Relaxed structures: Pca21 ZrO2(110) on Fm-3m PbS(110)

2 cells of ZrO2(110) on 3 of PbS(110), with [1-10] along [1-1-2]; the film is strained by +1.2% and −0.4% in the plane and −0.1% along its normal. The learned potential PET-MAD placed the film on the substrate, for up to three pairs of terminations. DFT then relaxed up to 6 Å on each side of the interface, with the rest of the substrate held and the rest of the film rigid, and the same atoms of each slab alone.

The interface (80 O, 33 Pb, 33 S and 40 Zr atoms), relaxed in r2SCAN+rVV10:
186
Lattice="4.2033 5.9444 0 -8.4066 5.9444 0 0 0 53.76" pbc="T T F"
Pb 0.002 0.223 6.928
Pb -4.202 6.167 6.928
Pb 0.002 6.167 6.928
S -0.003 2.885 7.002
S -4.206 8.829 7.002
S -0.003 8.829 7.002
Pb -2.104 3.016 8.845
Pb 2.099 3.016 8.845
S -6.305 5.978 8.777
S -2.101 5.978 8.777
S 2.102 5.978 8.777
Pb -2.104 8.96 8.845
Pb -0.002 0.081 11.148
Pb -4.205 6.025 11.148
Pb -0.002 6.025 11.148
S 0.002 2.871 11.175
S -4.201 8.815 11.175
S 0.002 8.815 11.175
Pb -2.102 2.972 13.171
Pb 2.102 2.972 13.171
S -6.305 5.944 13.171
S -2.102 5.944 13.171
S 2.102 5.944 13.171
Pb -2.102 8.917 13.171
Pb 0 0 15.272
S -4.203 2.972 15.272
S 0 2.972 15.272
Pb -4.203 5.944 15.272
Pb 0 5.944 15.272
S -4.203 8.917 15.272
Pb -2.102 2.972 17.374
Pb 2.102 2.972 17.374
S -6.305 5.944 17.374
S -2.102 5.944 17.374
S 2.102 5.944 17.374
Pb -2.102 8.917 17.374
Pb 0 0 19.476
S -4.203 2.972 19.476
S 0 2.972 19.476
Pb -4.203 5.944 19.476
Pb 0 5.944 19.476
S -4.203 8.917 19.476
Pb -2.102 2.972 21.577
Pb 2.102 2.972 21.577
S -6.305 5.944 21.577
S -2.102 5.944 21.577
S 2.102 5.944 21.577
Pb -2.102 8.917 21.577
S -0.034 2.979 23.547
Pb -8.369 5.928 23.557
S -4.074 8.923 23.636
Pb -4.111 5.96 23.701
Pb -0.084 5.955 23.683
S -0.091 8.914 23.689
Pb 2.066 2.921 25.668
S -6.383 5.908 25.826
S -2.095 5.999 25.811
Pb -2.084 3.1 25.876
Pb -1.999 8.856 25.896
S 2.124 5.938 25.985
S 0.092 2.901 27.533
Pb -4.222 11.757 27.595
S -4.483 9.072 27.824
S -4.043 3.261 27.913
Pb -4.27 6.167 27.971
Pb 0.437 5.423 28.206
O 2.046 5.142 29.844
O -5.627 6.966 29.964
O -1.335 4.22 30.129
O -2.189 8.129 30.165
O -3.365 5.654 30.255
Zr -5.547 9.267 30.317
O 0.929 2.654 30.447
Zr -3.308 3.506 30.377
Zr -7.536 6.51 30.534
Zr -1.431 6.357 30.645
O 0.471 7.386 30.715
O -3.759 10.441 30.722
O -0.864 1.266 31.388
O -4.998 4.197 31.385
Zr -0.304 3.363 31.89
Zr -4.527 6.271 31.873
Zr -2.51 9.139 31.879
Zr 1.702 6.199 31.976
O -4.638 8.383 32.069
O 1.853 4.149 32.238
O -2.438 3.377 32.274
O -0.386 5.45 32.262
O -6.631 6.34 32.3
O -2.459 6.971 32.364
O 0.021 2.437 33.71
O -4.252 5.395 33.713
O 0.863 7.183 33.682
O -3.385 10.136 33.67
O 3.033 5.829 33.85
O -1.177 8.769 33.834
Zr -5.39 9.507 33.923
Zr -1.172 6.534 34.009
Zr -3.378 3.453 34.087
Zr -7.581 6.415 34.131
O -1.64 4.63 34.588
O -5.817 7.606 34.554
O 1.328 4.375 35.041
O -2.875 7.348 35.041
Zr 1.875 6.393 35.546
Zr -2.329 9.365 35.546
Zr -0.299 3.323 35.672
Zr -4.502 6.295 35.672
O -2.421 2.568 35.796
O -6.624 5.54 35.796
O -0.24 1.19 35.926
O -4.444 4.162 35.926
O -0.263 6.587 35.894
O -4.467 9.559 35.894
O -1.169 4.328 37.342
O -5.372 7.301 37.342
O 2.138 5.526 37.374
O -2.065 8.498 37.374
O 1.01 2.953 37.471
O -3.194 5.926 37.471
Zr -3.204 3.674 37.596
Zr -7.407 6.646 37.596
Zr -1.169 6.548 37.72
Zr -5.373 9.52 37.72
O 0.55 7.735 38.227
O -3.654 10.708 38.227
O -0.689 1.523 38.691
O -4.892 4.495 38.691
Zr -0.142 3.54 39.196
Zr -4.346 6.512 39.196
Zr 1.888 6.414 39.322
Zr -2.316 9.387 39.322
O -0.235 5.659 39.446
O -4.438 8.632 39.446
O -2.28 3.734 39.544
O -6.484 6.706 39.544
O 1.946 4.281 39.577
O -2.258 7.253 39.577
O 0.121 2.673 41.024
O -4.082 5.645 41.024
O 1.017 7.42 40.992
O -3.186 10.392 40.992
O 3.196 6.045 41.122
O -1.008 9.017 41.122
Zr -1.017 6.766 41.246
Zr -5.221 9.738 41.246
Zr -3.187 3.695 41.37
Zr -7.39 6.667 41.37
O -1.467 4.883 41.878
O -5.671 7.855 41.878
O 1.505 4.617 42.339
O -2.698 7.59 42.339
Zr 2.037 6.671 42.785
Zr -2.166 9.643 42.785
Zr -0.123 3.531 42.931
Zr -4.326 6.503 42.931
O -2.243 2.815 43.076
O -6.446 5.787 43.076
O -0.084 1.421 43.244
O -4.287 4.393 43.244
O -0.093 6.806 43.197
O -4.297 9.778 43.197
O -0.964 4.562 44.615
O 2.403 5.779 44.62
O -5.168 7.534 44.615
O -1.8 8.752 44.62
O 1.163 3.151 44.739
O -3.04 6.124 44.739
Zr -3.005 3.913 45.05
Zr -7.209 6.885 45.05
Zr -1.015 6.758 45.064
Zr -5.218 9.73 45.064
O 0.764 7.917 45.461
O -3.439 10.889 45.461
O -0.393 1.651 46.316
O -4.596 4.624 46.316
Zr -0.017 3.848 46.355
Zr 2.006 6.531 46.387
Zr -4.221 6.82 46.355
Zr -2.197 9.503 46.387
O -0.01 5.895 46.632
O -4.213 8.867 46.632
O -1.951 3.821 46.805
O 2.063 4.556 46.842
O -6.155 6.793 46.805
O -2.14 7.529 46.842

The strained slab of Pca21 ZrO2(110) alone (80 O and 40 Zr atoms), relaxed in r2SCAN+rVV10:
120
Lattice="4.2033 5.9444 0 -8.4066 5.9444 0 0 0 30.24" pbc="T T F"
O -1.401 4.129 6.741
O -5.604 7.101 6.741
O 2.179 5.202 6.784
O -2.024 8.175 6.784
O 0.855 2.683 6.945
O -3.348 5.655 6.945
Zr -3.288 3.53 7.181
Zr -1.421 6.34 7.219
Zr -7.491 6.502 7.181
Zr -5.625 9.312 7.219
O 0.533 7.416 7.272
O -3.67 10.388 7.272
O -0.785 1.274 8.115
O -4.988 4.246 8.115
Zr -0.297 3.337 8.509
Zr 1.727 6.166 8.534
Zr -4.5 6.309 8.509
Zr -2.476 9.138 8.534
O -0.375 5.457 8.835
O -4.578 8.43 8.835
O -2.442 3.405 8.952
O 1.79 4.027 8.964
O -6.645 6.377 8.952
O -2.414 6.999 8.964
O 0.849 7.205 10.334
O -3.355 10.177 10.334
O -0.031 2.453 10.382
O -4.234 5.425 10.382
O 3.021 5.81 10.502
O -1.182 8.782 10.502
Zr -1.158 6.543 10.642
Zr -5.361 9.516 10.642
Zr -3.393 3.463 10.786
Zr -7.596 6.436 10.786
O -1.636 4.648 11.237
O -5.84 7.62 11.237
O 1.327 4.387 11.701
O -2.877 7.36 11.701
Zr 1.873 6.405 12.206
Zr -2.33 9.377 12.206
Zr -0.3 3.335 12.332
Zr -4.503 6.307 12.332
O -2.422 2.58 12.456
O -6.626 5.552 12.456
O -0.242 1.202 12.586
O -4.445 4.174 12.586
O -0.265 6.599 12.554
O -4.468 9.571 12.554
O -1.17 4.34 14.002
O 2.137 5.538 14.034
O -5.373 7.312 14.002
O -2.067 8.51 14.034
O 1.008 2.965 14.132
O -3.195 5.938 14.132
Zr -3.205 3.686 14.256
Zr -7.408 6.658 14.256
Zr -1.171 6.56 14.38
Zr -5.374 9.532 14.38
O 0.548 7.747 14.887
O -3.655 10.72 14.887
O -0.69 1.535 15.351
O -4.894 4.507 15.351
Zr -0.144 3.552 15.856
Zr -4.347 6.524 15.856
Zr 1.886 6.426 15.982
Zr -2.317 9.399 15.982
O -0.236 5.671 16.106
O -4.44 8.644 16.106
O -2.282 3.746 16.204
O 1.944 4.293 16.237
O -6.485 6.718 16.204
O -2.259 7.265 16.237
O 0.12 2.685 17.684
O -4.084 5.657 17.684
O 1.016 7.432 17.652
O -3.187 10.404 17.652
O 3.194 6.057 17.782
O -1.009 9.029 17.782
Zr -1.019 6.778 17.906
Zr -5.222 9.75 17.906
Zr -3.188 3.707 18.03
Zr -7.391 6.679 18.03
O -1.469 4.895 18.538
O -5.672 7.867 18.538
O 1.503 4.629 18.999
O -2.7 7.602 18.999
Zr 2.036 6.683 19.445
Zr -2.168 9.655 19.445
Zr -0.125 3.543 19.591
Zr -4.328 6.515 19.591
O -2.244 2.827 19.736
O -6.447 5.799 19.736
O -0.085 1.433 19.904
O -4.289 4.405 19.904
O -0.095 6.818 19.857
O -4.298 9.79 19.857
O -0.966 4.574 21.275
O 2.401 5.791 21.281
O -5.169 7.546 21.275
O -1.802 8.764 21.281
O 1.162 3.163 21.398
O -3.042 6.136 21.398
Zr -3.007 3.925 21.71
Zr -1.016 6.77 21.724
Zr -7.21 6.897 21.71
Zr -5.219 9.742 21.724
O 0.762 7.929 22.121
O -3.441 10.901 22.121
O -0.394 1.663 22.976
Zr -0.019 3.86 23.015
O -4.598 4.636 22.976
Zr 2.005 6.543 23.047
Zr -4.222 6.832 23.015
Zr -2.198 9.515 23.047
O -0.011 5.907 23.292
O -4.215 8.879 23.292
O -1.953 3.833 23.465
O 2.062 4.569 23.502
O -6.156 6.805 23.465
O -2.142 7.541 23.502

The interface (80 O, 33 Pb, 33 S and 40 Zr atoms), relaxed in r2SCAN+rVV10:
186
Lattice="4.2033 5.9444 0 -8.4066 5.9444 0 0 0 53.76" pbc="T T F"
Pb 0.002 0.223 6.543
Pb -4.202 6.167 6.543
Pb 0.002 6.167 6.543
S -0.003 2.885 6.618
S -4.206 8.829 6.618
S -0.003 8.829 6.618
S -6.305 5.978 8.392
S -2.101 5.978 8.392
S 2.102 5.978 8.392
Pb -2.104 3.016 8.46
Pb 2.099 3.016 8.46
Pb -2.104 8.96 8.46
Pb -0.002 0.081 10.763
S 0.002 2.871 10.791
Pb -4.205 6.025 10.763
Pb -0.002 6.025 10.763
S -4.201 8.815 10.791
S 0.002 8.815 10.791
Pb -2.102 2.972 12.786
Pb 2.102 2.972 12.786
S -6.305 5.944 12.786
S -2.102 5.944 12.786
S 2.102 5.944 12.786
Pb -2.102 8.917 12.786
Pb 0 0 14.887
S -4.203 2.972 14.887
S 0 2.972 14.887
Pb -4.203 5.944 14.887
Pb 0 5.944 14.887
S -4.203 8.917 14.887
Pb -2.102 2.972 16.989
Pb 2.102 2.972 16.989
S -6.305 5.944 16.989
S -2.102 5.944 16.989
S 2.102 5.944 16.989
Pb -2.102 8.917 16.989
Pb 0 0 19.091
S -4.203 2.972 19.091
S 0 2.972 19.091
Pb -4.203 5.944 19.091
Pb 0 5.944 19.091
S -4.203 8.917 19.091
Pb -2.102 2.972 21.192
Pb 2.102 2.972 21.192
S -6.305 5.944 21.192
S -2.102 5.944 21.192
S 2.102 5.944 21.192
Pb -2.102 8.917 21.192
S -4.2 2.971 23.181
Pb -0.011 5.939 23.2
Pb 0.002 0.034 23.279
S 0.048 2.952 23.269
Pb -4.281 5.95 23.277
S -4.303 8.922 23.265
Pb -2.156 2.957 25.337
S -2.114 5.943 25.439
S 2.077 5.961 25.426
S -6.207 5.986 25.54
Pb -6.178 8.918 25.544
Pb -2.193 8.992 25.451
Pb -0.05 6.049 27.086
S -0.063 8.853 27.248
S -0.155 3.178 27.441
Pb -4.334 5.537 27.52
S -4.065 9.006 27.462
Pb -0.16 0.455 27.965
O 2.267 7.292 29.219
O -6.186 5.026 29.305
Zr -1.172 3.49 29.892
Zr -3.281 9.36 29.956
O 0.742 1.091 30.149
O -1.176 5.631 30.062
O -3.136 3.678 30.221
Zr 0.856 6.281 30.177
O -3.321 7.305 30.175
O -5.289 8.854 30.166
O 0.949 4.291 30.255
Zr -5.61 6.793 30.289
O -0.004 7.407 31.626
O -4.078 10.53 31.556
O -0.886 2.67 31.688
O -4.976 5.598 31.73
Zr -2.068 6.74 31.719
O -1.959 9.03 31.68
Zr 2.27 3.835 31.81
O 2.211 6.044 31.821
Zr -4.091 3.678 31.946
Zr 0.018 0.763 32.026
O -6.442 7.72 32.271
O -2.434 4.907 32.538
O 0.545 4.581 32.997
O -3.664 7.605 32.971
Zr 1.014 6.632 33.531
Zr -3.096 9.593 33.464
Zr -1.095 3.592 33.618
O -3.2 2.795 33.72
O -7.38 5.804 33.734
Zr -5.247 6.492 33.655
O -1.06 6.811 33.828
O -5.235 9.779 33.796
O -0.994 1.451 33.867
O -5.23 4.369 33.882
O -1.939 4.571 35.272
O 1.368 5.769 35.304
O -6.142 7.543 35.272
O -2.835 8.741 35.304
O 0.239 3.196 35.401
O -3.964 6.168 35.401
Zr 0.23 0.945 35.525
Zr -3.974 3.917 35.525
Zr 2.264 3.819 35.65
Zr -1.94 6.791 35.65
O -0.22 7.978 36.157
O -4.424 10.95 36.157
O -1.459 1.765 36.621
O -5.663 4.738 36.621
Zr -0.913 3.783 37.126
Zr -5.116 6.755 37.126
Zr 1.117 6.657 37.252
Zr -3.086 9.629 37.252
O -1.005 5.902 37.376
O -5.208 8.874 37.376
O -3.051 3.977 37.474
O 1.175 4.524 37.506
O -7.254 6.949 37.474
O -3.028 7.496 37.506
O 0.247 7.663 38.922
O -3.956 10.635 38.922
O -0.649 2.916 38.954
O -4.853 5.888 38.954
O 2.425 6.288 39.051
O -1.778 9.26 39.051
Zr 2.416 4.036 39.176
Zr -1.788 7.008 39.176
Zr 0.246 0.966 39.3
Zr -3.957 3.938 39.3
O -2.238 5.125 39.808
O -6.441 8.098 39.808
O 0.727 4.857 40.271
O -3.476 7.829 40.271
Zr 1.273 6.874 40.776
Zr -2.93 9.847 40.776
Zr -0.9 3.804 40.902
Zr -5.103 6.777 40.902
O -3.022 3.049 41.026
O -7.226 6.021 41.026
O -0.865 7.068 41.124
O -5.068 10.041 41.124
O -0.842 1.671 41.157
O -5.045 4.643 41.157
O -1.777 4.807 42.565
O 1.536 6.016 42.612
O -5.98 7.78 42.565
O -2.667 8.988 42.612
O 0.414 3.44 42.685
O -3.789 6.412 42.685
Zr 0.381 1.185 42.79
Zr -3.823 4.157 42.79
Zr 2.435 4.121 42.918
Zr -1.768 7.094 42.918
O -0.069 8.265 43.501
O -4.272 11.238 43.501
O -1.325 2.024 43.881
O -5.528 4.997 43.881
Zr -0.745 4.024 44.392
Zr -4.948 6.997 44.392
O -2.903 4.323 44.748
O -0.809 6.165 44.661
Zr 1.328 6.946 44.725
O -7.107 7.295 44.748
O -5.012 9.137 44.661
Zr -2.876 9.919 44.725
O 1.306 4.755 44.83
O -2.898 7.728 44.83
O -0.641 3.139 46.176
O -4.845 6.111 46.176
Zr 2.694 4.311 46.279
O 2.625 6.415 46.338
Zr -1.51 7.283 46.279
O 0.43 7.891 46.342
O -1.578 9.387 46.338
O -3.773 10.863 46.342
Zr 0.367 1.486 46.44
Zr -3.836 4.458 46.44
O 1.84 2.744 47.212
O -2.363 5.716 47.212

The strained slab of Pca21 ZrO2(110) alone (80 O and 40 Zr atoms), relaxed in r2SCAN+rVV10:
120
Lattice="4.2033 5.9444 0 -8.4066 5.9444 0 0 0 32" pbc="T T F"
O -2.07 1.714 7.006
O -6.273 4.686 7.006
Zr -1.361 3.503 7.767
Zr -5.564 6.475 7.767
O 1.013 4.283 7.884
O -1.066 5.682 7.88
Zr 0.937 6.318 7.927
O -3.191 7.255 7.884
O -5.269 8.654 7.88
Zr -3.266 9.29 7.927
O -3.255 3.922 8.051
O -7.459 6.894 8.051
O 0.063 7.474 9.382
O -4.141 10.446 9.382
O -0.932 2.672 9.467
Zr 2.203 3.752 9.498
O -5.136 5.644 9.468
O 2.231 6.032 9.546
Zr -2 6.724 9.498
O -1.972 9.004 9.546
Zr 0.066 0.739 9.818
Zr -4.137 3.711 9.818
O -2.448 4.924 10.344
O -6.651 7.896 10.343
O 0.493 4.638 10.707
O -3.711 7.61 10.707
Zr 1.043 6.629 11.292
Zr -3.161 9.601 11.292
Zr -1.087 3.596 11.421
Zr -5.291 6.568 11.421
O -3.199 2.811 11.53
O -7.403 5.783 11.53
O -1.052 6.844 11.604
O -5.256 9.817 11.604
O -1.019 1.448 11.652
O -5.222 4.42 11.653
O -1.947 4.586 13.058
O 1.359 5.783 13.09
O -6.151 7.558 13.058
O -2.844 8.756 13.09
O 0.231 3.211 13.188
O -3.973 6.183 13.188
Zr 0.221 0.959 13.312
Zr -3.982 3.932 13.312
Zr 2.255 3.833 13.436
Zr -1.948 6.805 13.436
O -0.229 7.993 13.944
O -4.432 10.965 13.944
O -1.468 1.78 14.407
O -5.671 4.752 14.407
Zr -0.921 3.798 14.912
Zr -5.125 6.77 14.912
Zr 1.109 6.672 15.038
Zr -3.095 9.644 15.038
O -1.014 5.917 15.162
O -5.217 8.889 15.162
O -3.059 3.992 15.261
O 1.167 4.539 15.293
O -7.263 6.964 15.261
O -3.037 7.511 15.293
O -0.658 2.931 16.74
O -4.861 5.903 16.74
O 0.239 7.677 16.708
O -3.965 10.65 16.708
O 2.417 6.302 16.838
O -1.787 9.275 16.838
Zr 2.407 4.051 16.962
Zr -1.796 7.023 16.962
Zr 0.238 0.98 17.086
Zr -3.965 3.953 17.086
O -2.246 5.14 17.594
O -6.449 8.112 17.594
O 0.718 4.872 18.057
O -3.485 7.844 18.057
Zr 1.265 6.889 18.562
Zr -2.939 9.861 18.562
Zr -0.909 3.819 18.689
Zr -5.112 6.791 18.689
O -3.031 3.064 18.812
O -7.234 6.036 18.812
O -0.851 1.686 18.943
O -5.054 4.658 18.943
O -0.873 7.083 18.911
O -5.077 10.055 18.911
O -1.786 4.822 20.351
O 1.528 6.031 20.398
O -5.989 7.794 20.351
O -2.676 9.003 20.398
O 0.405 3.454 20.472
O -3.798 6.427 20.472
Zr 0.372 1.2 20.576
Zr -3.831 4.172 20.576
Zr 2.426 4.136 20.704
Zr -1.777 7.108 20.704
O -0.077 8.28 21.287
O -4.281 11.252 21.287
O -1.334 2.039 21.667
O -5.537 5.011 21.667
Zr -0.753 4.039 22.178
Zr -4.956 7.011 22.178
O -0.818 6.18 22.447
O -5.021 9.152 22.447
O -2.912 4.337 22.535
Zr 1.319 6.961 22.512
O -7.115 7.31 22.535
Zr -2.884 9.933 22.512
O 1.297 4.77 22.616
O -2.906 7.742 22.616
O -0.65 3.154 23.963
O -4.853 6.126 23.963
Zr 2.685 4.326 24.065
O 2.616 6.429 24.124
Zr -1.518 7.298 24.065
O 0.422 7.906 24.129
O -1.587 9.402 24.124
O -3.782 10.878 24.129
Zr 0.358 1.5 24.227
Zr -3.845 4.473 24.227
O 1.831 2.758 24.998
O -2.372 5.731 24.998
